Relaxed structures: amorphous Zr0.8La0.2O1.16N0.5 on 4H-SiC

The learned potential PET-MAD made the insulator by melting and quenching. DFT then relaxed each cell, the stacks only partly.

A periodic stack with two interfaces, and hydrogen caps where the channel is cut (C120H24La7N21O49Si120Zr29), relaxed in r2SCAN:
370
Lattice="9.2284 5.328 0 -9.2284 5.328 0 0 0 44.6038" pbc="T T T"
Si 0.038 0.035 0.004
Si -4.589 2.661 0.008
Si -6.068 5.367 0.038
Si 3.089 5.356 0.024
Si 1.6 8.059 0.025
Si -3.036 5.321 0.406
C -3.049 1.788 0.611
C 0.009 1.798 0.605
C 3.11 1.799 0.628
C 1.56 4.441 0.613
C -7.641 4.497 0.645
C -1.478 4.459 0.616
C 4.643 4.458 0.607
C -3.047 7.123 0.588
C 0.047 7.125 0.587
C 3.1 7.128 0.649
C -1.51 9.775 0.557
C -4.58 4.434 0.683
Si -0.003 1.776 2.489
Si 3.074 1.786 2.506
Si -1.519 4.436 2.543
Si 1.542 4.439 2.494
Si 4.616 4.445 2.492
Si 7.697 4.444 2.475
Si -7.686 4.455 2.519
Si -3.072 7.114 2.543
Si 0.013 7.108 2.486
Si 3.082 7.102 2.518
Si 6.159 7.095 2.489
Si -4.615 4.431 2.575
C -1.538 0.888 3.142
C 1.538 0.888 3.142
C -6.152 3.552 3.142
C -3.076 3.552 3.142
C 0 3.552 3.142
C 3.076 3.552 3.142
C 6.152 3.552 3.142
C -4.614 6.216 3.142
C -1.538 6.216 3.142
C 1.538 6.216 3.142
C 4.614 6.216 3.142
C 0 8.88 3.142
Si -1.538 0.888 5.036
Si 1.538 0.888 5.036
Si -6.152 3.552 5.036
Si -3.076 3.552 5.036
Si 0 3.552 5.036
Si 3.076 3.552 5.036
Si 6.152 3.552 5.036
Si -4.614 6.216 5.036
Si -1.538 6.216 5.036
Si 1.538 6.216 5.036
Si 4.614 6.216 5.036
Si 0 8.88 5.036
C -3.076 1.776 5.666
C 0 1.776 5.666
C 3.076 1.776 5.666
C -7.69 4.44 5.666
C -4.614 4.44 5.666
C -1.538 4.44 5.666
C 1.538 4.44 5.666
C 4.614 4.44 5.666
C 7.69 4.44 5.666
C -3.076 7.104 5.666
C 0 7.104 5.666
C 3.076 7.104 5.666
Si -3.076 1.776 7.554
Si 0 1.776 7.554
Si 3.076 1.776 7.554
Si -7.69 4.44 7.554
Si -4.614 4.44 7.554
Si -1.538 4.44 7.554
Si 1.538 4.44 7.554
Si 4.614 4.44 7.554
Si 7.69 4.44 7.554
Si -3.076 7.104 7.554
Si 0 7.104 7.554
Si 3.076 7.104 7.554
C 0 0 8.178
C -4.614 2.664 8.178
C -1.538 2.664 8.178
C 1.538 2.664 8.178
C 4.614 2.664 8.178
C -6.152 5.328 8.178
C -3.076 5.328 8.178
C 0 5.328 8.178
C 3.076 5.328 8.178
C 6.152 5.328 8.178
C -1.538 7.992 8.178
C 1.538 7.992 8.178
Si 0 0 10.071
Si -4.614 2.664 10.071
Si -1.538 2.664 10.071
Si 1.538 2.664 10.071
Si 4.614 2.664 10.071
Si -6.152 5.328 10.071
Si -3.076 5.328 10.071
Si 0 5.328 10.071
Si 3.076 5.328 10.071
Si 6.152 5.328 10.071
Si -1.538 7.992 10.071
Si 1.538 7.992 10.071
C -3.076 1.776 10.702
C 0 1.776 10.702
C 3.076 1.776 10.702
C -7.69 4.44 10.702
C -4.614 4.44 10.702
C -1.538 4.44 10.702
C 1.538 4.44 10.702
C 4.614 4.44 10.702
C 7.69 4.44 10.702
C -3.076 7.104 10.702
C 0 7.104 10.702
C 3.076 7.104 10.702
H -3.076 1.776 11.772
H 0 1.776 11.772
H 3.076 1.776 11.772
H -7.69 4.44 11.772
H -4.614 4.44 11.772
H -1.538 4.44 11.772
H 1.538 4.44 11.772
H 4.614 4.44 11.772
H 7.69 4.44 11.772
H -3.076 7.104 11.772
H 0 7.104 11.772
H 3.076 7.104 11.772
H -3.076 1.776 15.632
H 0 1.776 15.632
H 3.076 1.776 15.632
H -7.69 4.44 15.632
H -4.614 4.44 15.632
H -1.538 4.44 15.632
H 1.538 4.44 15.632
H 4.614 4.44 15.632
H 7.69 4.44 15.632
H -3.076 7.104 15.632
H 0 7.104 15.632
H 3.076 7.104 15.632
C -3.076 1.776 16.702
C 0 1.776 16.702
C 3.076 1.776 16.702
C -7.69 4.44 16.702
C -4.614 4.44 16.702
C -1.538 4.44 16.702
C 1.538 4.44 16.702
C 4.614 4.44 16.702
C 7.69 4.44 16.702
C -3.076 7.104 16.702
C 0 7.104 16.702
C 3.076 7.104 16.702
Si 0 0 17.333
Si -4.614 2.664 17.333
Si -1.538 2.664 17.333
Si 1.538 2.664 17.333
Si 4.614 2.664 17.333
Si -6.152 5.328 17.333
Si -3.076 5.328 17.333
Si 0 5.328 17.333
Si 3.076 5.328 17.333
Si 6.152 5.328 17.333
Si -1.538 7.992 17.333
Si 1.538 7.992 17.333
C 0 0 19.227
C -4.614 2.664 19.227
C -1.538 2.664 19.227
C 1.538 2.664 19.227
C 4.614 2.664 19.227
C -6.152 5.328 19.227
C -3.076 5.328 19.227
C 0 5.328 19.227
C 3.076 5.328 19.227
C 6.152 5.328 19.227
C -1.538 7.992 19.227
C 1.538 7.992 19.227
Si -3.076 1.776 19.85
Si 0 1.776 19.85
Si 3.076 1.776 19.85
Si -7.69 4.44 19.85
Si -4.614 4.44 19.85
Si -1.538 4.44 19.85
Si 1.538 4.44 19.85
Si 4.614 4.44 19.85
Si 7.69 4.44 19.85
Si -3.076 7.104 19.85
Si 0 7.104 19.85
Si 3.076 7.104 19.85
C -3.076 1.776 21.738
C 0 1.776 21.738
C 3.076 1.776 21.738
C -7.69 4.44 21.738
C -4.614 4.44 21.738
C -1.538 4.44 21.738
C 1.538 4.44 21.738
C 4.614 4.44 21.738
C 7.69 4.44 21.738
C -3.076 7.104 21.738
C 0 7.104 21.738
C 3.076 7.104 21.738
Si -1.538 0.888 22.369
Si 1.538 0.888 22.369
Si -6.152 3.552 22.369
Si -3.076 3.552 22.369
Si 0 3.552 22.369
Si 3.076 3.552 22.369
Si 6.152 3.552 22.369
Si -4.614 6.216 22.369
Si -1.538 6.216 22.369
Si 1.538 6.216 22.369
Si 4.614 6.216 22.369
Si 0 8.88 22.369
C -1.538 0.888 24.262
C 1.538 0.888 24.262
C -6.152 3.552 24.262
C -3.076 3.552 24.262
C 0 3.552 24.262
C 3.076 3.552 24.262
C 6.152 3.552 24.262
C -4.614 6.216 24.262
C -1.538 6.216 24.262
C 1.538 6.216 24.262
C 4.614 6.216 24.262
C 0 8.88 24.262
Si -0.005 1.772 24.896
Si 3.069 1.778 24.889
Si -4.618 4.441 24.887
Si -1.54 4.439 24.907
Si 1.528 4.431 24.913
Si 4.612 4.437 24.886
Si -3.085 7.101 24.896
Si -0.001 7.094 24.897
Si 3.077 7.104 24.882
Si 6.15 7.099 24.901
Si -1.547 9.761 24.89
Si 1.534 9.76 24.877
C -0.033 1.75 26.789
C 3.037 1.77 26.784
C -4.648 4.442 26.767
C -1.561 4.422 26.808
C 1.503 4.406 26.843
C 4.578 4.423 26.769
C -3.118 7.09 26.777
C -0.01 7.071 26.783
C 3.063 7.095 26.759
C 6.129 7.083 26.804
C -1.58 9.732 26.768
C 1.512 9.743 26.753
Si -6.2 5.321 27.333
Si -1.568 2.641 27.406
Si 4.575 2.65 27.409
Si -3.109 5.32 27.439
Si 3.051 5.329 27.355
Si 6.109 5.286 27.426
Si -1.563 7.938 27.392
Si 1.527 7.973 27.39
Si 4.584 8.001 27.411
Si -0.041 10.605 27.379
Si 1.491 2.607 27.454
Si -0.042 5.311 27.477
O 4.419 2.74 29.048
O -6.298 5.377 29.005
O 3.019 5.374 29.02
O 1.583 7.901 29.02
O 1.365 2.458 29.144
O -1.56 2.623 29.09
N -4.624 2.777 29.122
N -3.148 5.355 29.14
N -1.561 7.835 29.095
N -0.064 10.502 29.081
N 6.029 5.212 29.175
N -0.062 5.272 29.265
Zr -1.617 9.516 30.116
Zr -4.779 4.582 30.226
Zr 1.416 6.372 30.292
Zr 5.818 7.011 30.253
Zr -0.131 3.443 30.393
Zr 3.946 4.141 30.364
Zr -7.904 5.746 30.369
Zr -1.866 6.302 30.47
O 1.936 4.527 31.283
O 4.852 5.59 31.467
O -1.904 2.223 31.636
O -6.512 4.761 31.561
O 0.814 2.015 31.738
N -3.59 5.591 31.698
O -0.332 10.31 31.654
O -4.435 3.056 31.757
N 0.36 7.148 31.828
N -2.291 8.141 31.831
O -0.962 4.623 31.864
O 3.998 2.911 32.087
Zr -2.814 3.935 32.786
Zr -3.668 7.139 32.958
Zr -0.515 8.56 33.034
Zr -0.804 1.224 33.099
Zr 2.346 2.401 33.227
Zr 3.109 8.761 33.345
O 2.745 6.86 33.526
La 4.513 5.245 33.741
O 1.235 9.56 33.706
La 0.625 5.498 33.785
O 7.587 5.005 33.975
O -2.633 5.58 34.101
O -1.673 2.797 34.223
O -5.709 6.488 34.236
O -4.278 3.447 34.296
O 0.712 1.582 34.425
N 2.693 3.822 34.569
O -0.674 7.311 34.647
N -3.491 8.365 35.132
O 5.714 6.124 35.474
Zr -7.825 5.221 35.559
O 2.68 8.961 35.696
Zr -3.064 2.78 35.836
Zr -2.49 6.565 35.835
Zr 3.726 2.546 36.008
O 0.211 4.623 36.018
Zr 7.017 4.614 36.131
O -0.2 9.967 36.431
Zr 0.276 2.79 36.788
N 1.983 1.477 36.885
O -2.448 4.589 36.919
O -4.25 6.447 36.936
O -1.537 1.834 37.021
O -1.743 7.583 37.463
Zr 2.967 8.208 37.537
N -4.292 2.557 37.586
N 6.154 4.818 38.029
N 3.787 3.227 38.057
La -0.11 5.819 38.148
N 2.149 6.546 38.38
O 0.348 3.51 38.586
Zr -3.816 4.532 38.562
O -6.016 4.566 38.577
Zr -3.468 8.067 38.577
Zr -6.253 6.625 38.84
Zr 6.478 6.753 38.842
Zr 3.64 5.206 38.893
N -4.258 6.323 39.619
N -2.995 3.471 40.042
N 4.959 6.052 40.283
O -0.832 6.247 40.327
O -1.4 1.221 40.36
O 1.796 1.156 40.445
O 2.707 4.504 40.514
O -3.289 8.572 40.576
O 0.955 8.983 40.652
La 0.185 3.046 41.208
La -1.34 9.667 41.188
La 1.356 6.655 41.405
La -2.839 6.259 41.55
Zr -3.173 2.123 41.756
Zr 4.478 4.471 41.791
Zr -7.42 4.975 41.838
N -1.585 2.837 42.826
N 6.107 5.405 42.768
O 1.566 2.56 42.945
O -9.079 5.332 42.932
O 0.086 5.329 42.9
O -1.518 7.904 42.892
O -4.522 8.032 42.939
O -4.6 2.767 42.992
O -5.842 5.313 43.019
O 3.088 5.414 42.995
O 1.696 8.26 43.014
Si -1.524 2.685 44.505
Si 0.067 5.347 44.527
Si 6.174 5.357 44.493
Si -1.474 7.997 44.52
Si 1.561 2.661 44.55
Si 4.616 2.691 44.569

A periodic stack with two interfaces, and hydrogen caps where the channel is cut (C120H24La7N21O49Si120Zr29), relaxed in r2SCAN:
370
Lattice="9.2284 5.328 0 -9.2284 5.328 0 0 0 44.3469" pbc="T T T"
Si 4.617 2.667 0.042
Si -1.553 7.997 0.041
Si 4.599 7.99 0.002
Si -3.13 5.297 0.068
Si -0.047 5.333 0.1
C 1.529 9.751 0.544
C -3.082 1.784 0.6
C -0.008 1.767 0.607
C -4.661 4.432 0.631
C -1.571 4.426 0.645
C 1.508 4.442 0.616
C 4.575 4.442 0.625
C 7.667 4.449 0.579
C -3.081 7.091 0.649
C 3.062 7.096 0.628
C 3.076 1.78 0.652
C -0.013 7.114 0.654
Si -3.073 1.775 2.493
Si -0.002 1.77 2.492
Si 3.074 1.774 2.52
Si -4.626 4.437 2.518
Si -1.544 4.431 2.527
Si 1.536 4.437 2.515
Si 4.606 4.443 2.508
Si 7.688 4.446 2.487
Si -3.077 7.102 2.527
Si 0.001 7.11 2.531
Si 3.074 7.102 2.512
Si 1.536 9.764 2.477
C -1.538 0.888 3.142
C 1.538 0.888 3.142
C -6.152 3.552 3.142
C -3.076 3.552 3.142
C 0 3.552 3.142
C 3.076 3.552 3.142
C 6.152 3.552 3.142
C -4.614 6.216 3.142
C -1.538 6.216 3.142
C 1.538 6.216 3.142
C 4.614 6.216 3.142
C 0 8.88 3.142
Si -1.538 0.888 5.036
Si 1.538 0.888 5.036
Si -6.152 3.552 5.036
Si -3.076 3.552 5.036
Si 0 3.552 5.036
Si 3.076 3.552 5.036
Si 6.152 3.552 5.036
Si -4.614 6.216 5.036
Si -1.538 6.216 5.036
Si 1.538 6.216 5.036
Si 4.614 6.216 5.036
Si 0 8.88 5.036
C -3.076 1.776 5.666
C 0 1.776 5.666
C 3.076 1.776 5.666
C -7.69 4.44 5.666
C -4.614 4.44 5.666
C -1.538 4.44 5.666
C 1.538 4.44 5.666
C 4.614 4.44 5.666
C 7.69 4.44 5.666
C -3.076 7.104 5.666
C 0 7.104 5.666
C 3.076 7.104 5.666
Si -3.076 1.776 7.554
Si 0 1.776 7.554
Si 3.076 1.776 7.554
Si -7.69 4.44 7.554
Si -4.614 4.44 7.554
Si -1.538 4.44 7.554
Si 1.538 4.44 7.554
Si 4.614 4.44 7.554
Si 7.69 4.44 7.554
Si -3.076 7.104 7.554
Si 0 7.104 7.554
Si 3.076 7.104 7.554
C 0 0 8.178
C -4.614 2.664 8.178
C -1.538 2.664 8.178
C 1.538 2.664 8.178
C 4.614 2.664 8.178
C -6.152 5.328 8.178
C -3.076 5.328 8.178
C 0 5.328 8.178
C 3.076 5.328 8.178
C 6.152 5.328 8.178
C -1.538 7.992 8.178
C 1.538 7.992 8.178
Si 0 0 10.071
Si -4.614 2.664 10.071
Si -1.538 2.664 10.071
Si 1.538 2.664 10.071
Si 4.614 2.664 10.071
Si -6.152 5.328 10.071
Si -3.076 5.328 10.071
Si 0 5.328 10.071
Si 3.076 5.328 10.071
Si 6.152 5.328 10.071
Si -1.538 7.992 10.071
Si 1.538 7.992 10.071
C -3.076 1.776 10.702
C 0 1.776 10.702
C 3.076 1.776 10.702
C -7.69 4.44 10.702
C -4.614 4.44 10.702
C -1.538 4.44 10.702
C 1.538 4.44 10.702
C 4.614 4.44 10.702
C 7.69 4.44 10.702
C -3.076 7.104 10.702
C 0 7.104 10.702
C 3.076 7.104 10.702
H -3.076 1.776 11.772
H 0 1.776 11.772
H 3.076 1.776 11.772
H -7.69 4.44 11.772
H -4.614 4.44 11.772
H -1.538 4.44 11.772
H 1.538 4.44 11.772
H 4.614 4.44 11.772
H 7.69 4.44 11.772
H -3.076 7.104 11.772
H 0 7.104 11.772
H 3.076 7.104 11.772
H -3.076 1.776 15.632
H 0 1.776 15.632
H 3.076 1.776 15.632
H -7.69 4.44 15.632
H -4.614 4.44 15.632
H -1.538 4.44 15.632
H 1.538 4.44 15.632
H 4.614 4.44 15.632
H 7.69 4.44 15.632
H -3.076 7.104 15.632
H 0 7.104 15.632
H 3.076 7.104 15.632
C -3.076 1.776 16.702
C 0 1.776 16.702
C 3.076 1.776 16.702
C -7.69 4.44 16.702
C -4.614 4.44 16.702
C -1.538 4.44 16.702
C 1.538 4.44 16.702
C 4.614 4.44 16.702
C 7.69 4.44 16.702
C -3.076 7.104 16.702
C 0 7.104 16.702
C 3.076 7.104 16.702
Si 0 0 17.333
Si -4.614 2.664 17.333
Si -1.538 2.664 17.333
Si 1.538 2.664 17.333
Si 4.614 2.664 17.333
Si -6.152 5.328 17.333
Si -3.076 5.328 17.333
Si 0 5.328 17.333
Si 3.076 5.328 17.333
Si 6.152 5.328 17.333
Si -1.538 7.992 17.333
Si 1.538 7.992 17.333
C 0 0 19.227
C -4.614 2.664 19.227
C -1.538 2.664 19.227
C 1.538 2.664 19.227
C 4.614 2.664 19.227
C -6.152 5.328 19.227
C -3.076 5.328 19.227
C 0 5.328 19.227
C 3.076 5.328 19.227
C 6.152 5.328 19.227
C -1.538 7.992 19.227
C 1.538 7.992 19.227
Si -3.076 1.776 19.85
Si 0 1.776 19.85
Si 3.076 1.776 19.85
Si -7.69 4.44 19.85
Si -4.614 4.44 19.85
Si -1.538 4.44 19.85
Si 1.538 4.44 19.85
Si 4.614 4.44 19.85
Si 7.69 4.44 19.85
Si -3.076 7.104 19.85
Si 0 7.104 19.85
Si 3.076 7.104 19.85
C -3.076 1.776 21.738
C 0 1.776 21.738
C 3.076 1.776 21.738
C -7.69 4.44 21.738
C -4.614 4.44 21.738
C -1.538 4.44 21.738
C 1.538 4.44 21.738
C 4.614 4.44 21.738
C 7.69 4.44 21.738
C -3.076 7.104 21.738
C 0 7.104 21.738
C 3.076 7.104 21.738
Si -1.538 0.888 22.369
Si 1.538 0.888 22.369
Si -6.152 3.552 22.369
Si -3.076 3.552 22.369
Si 0 3.552 22.369
Si 3.076 3.552 22.369
Si 6.152 3.552 22.369
Si -4.614 6.216 22.369
Si -1.538 6.216 22.369
Si 1.538 6.216 22.369
Si 4.614 6.216 22.369
Si 0 8.88 22.369
C -1.538 0.888 24.262
C 1.538 0.888 24.262
C -6.152 3.552 24.262
C -3.076 3.552 24.262
C 0 3.552 24.262
C 3.076 3.552 24.262
C 6.152 3.552 24.262
C -4.614 6.216 24.262
C -1.538 6.216 24.262
C 1.538 6.216 24.262
C 4.614 6.216 24.262
C 0 8.88 24.262
Si -1.53 4.432 24.811
Si -3.075 7.116 24.827
Si -0.001 1.773 24.922
Si 3.067 1.783 24.93
Si -7.681 4.444 24.921
Si -4.627 4.425 24.854
Si 1.543 4.444 24.932
Si 4.617 4.443 24.906
Si 0.022 7.112 24.898
Si 3.081 7.098 24.914
Si 6.151 7.088 24.901
Si -1.53 9.768 24.89
C -1.541 4.433 26.69
C -3.058 7.116 26.745
C -0.013 1.783 26.819
C 3.093 1.799 26.844
C -4.613 4.413 26.81
C 4.65 4.44 26.796
C -7.637 4.454 26.801
C 0.046 7.112 26.774
C 3.105 7.097 26.796
C 6.159 7.081 26.784
C -1.51 9.748 26.751
C 1.537 4.455 26.859
Si -3.074 5.329 26.942
Si -1.573 2.676 27.391
Si 4.652 2.686 27.408
Si -0.048 5.345 27.381
Si 3.123 5.33 27.445
Si 4.641 7.942 27.445
Si -1.474 7.982 27.352
Si 0.031 10.622 27.413
Si 1.503 2.673 27.547
Si 6.218 5.303 27.458
Si -6.124 5.354 27.511
Si 1.593 8.016 27.508
O -1.746 2.902 28.996
O -0.405 5.319 28.965
O -1.57 7.857 28.965
O 0.014 10.524 29.008
O 3.277 5.364 29.099
O 4.68 7.942 29.116
O -4.416 8.002 29.075
N 6.281 5.263 29.181
N -5.853 5.403 29.227
N 1.749 8.027 29.192
N 1.483 2.641 29.257
Zr 3.151 1.974 30.075
La -2.588 4.839 30.247
La -0.665 1.396 30.424
Zr -6.162 3.667 30.395
La 1.236 6.004 30.378
Zr 4.829 6.127 30.366
Zr -2.479 8.848 30.395
O 3.249 7.038 31.471
O 5.157 4.406 31.589
O -2.344 7.026 31.584
O -1.216 9.823 31.666
N -4.136 4.11 31.77
O 6.202 6.811 31.818
O 3.564 2.207 32.028
O -1.407 3.794 32.039
O 1.829 4.377 32.057
N -7.073 4.278 32.199
O 0.519 7.021 32.408
O 0.551 1.59 32.459
Zr -3.106 3.055 33.121
Zr 0.401 3.557 33.119
Zr 6.604 5.098 33.185
Zr 3.473 3.921 33.332
Zr -1.278 6.982 33.317
Zr 2.309 7.621 33.331
Zr -8.442 5.047 33.363
La -4.992 5.756 33.357
O -1.679 1.32 34.079
O -2.751 5.854 34.15
N 4.944 5.018 34.313
O -0.264 5.175 34.334
O 4.168 8.126 34.296
N -1.707 8.832 34.368
O 2.485 5.93 34.512
N 1.837 3.295 34.573
O -7.018 5.81 34.648
O 4.385 2.534 34.677
N 1.232 8.713 34.754
O -2.504 3.365 35.493
Zr 5.75 3.599 35.934
O -4.689 5.418 35.947
Zr 4.099 6.444 35.851
Zr 2.78 1.982 35.988
Zr 1.16 4.837 35.956
Zr -2.52 5.251 36.105
Zr -1.814 1.461 36.2
Zr -6.4 4.179 36.226
Zr -0.354 8.839 36.191
O 8.942 5.487 36.486
N 5.871 5.623 36.678
O -0.52 5.493 37.009
N -2.026 7.834 37.047
N 1.444 3.097 37.179
N 2.692 5.574 37.235
N 3.952 8.085 37.226
O 4.24 2.824 37.359
O -6.977 5.782 37.413
O 1.227 8.439 37.421
O -1.29 2.264 37.989
O -2.95 5.26 38.16
Zr 0.623 1.472 38.359
Zr 2.499 7.204 38.57
Zr 2.768 3.846 38.732
Zr -0.854 6.61 38.783
La -3.472 2.966 38.921
Zr -4.048 6.918 38.881
O -0.013 0.294 39.913
N 1.611 2.494 39.908
N 0.751 7.447 39.895
O 4.308 3.211 39.973
O 2.706 5.511 40.013
N -2.378 7.31 40.019
O -5.223 5.887 40.089
O 5.948 6.321 40.077
O 3.666 8.011 40.059
O -0.598 5.229 40.32
La 7.285 4.436 40.971
La 1.936 9.535 41.09
Zr 1.215 6.024 41.361
Zr 3.311 2.061 41.459
Zr 4.55 6.354 41.543
Zr 0.07 1.88 41.588
Zr -1.899 6.193 41.709
N 0.009 0.027 42.501
N 1.629 2.635 42.621
N 5.91 5.345 42.601
O 1.492 7.764 42.643
O -1.424 2.71 42.657
O 2.921 5.437 42.667
O -6.146 5.509 42.663
O -1.555 7.902 42.719
O 4.53 7.959 42.712
O -3.187 5.239 42.767
O -0.166 5.456 42.792
O -4.547 7.954 42.755
Si 9.212 5.326 44.228
Si -1.541 2.661 44.305
Si 1.542 2.654 44.335
Si 3.036 5.329 44.342
Si 6.101 5.33 44.287
Si -6.164 5.362 44.317
Si 1.526 7.95 44.321
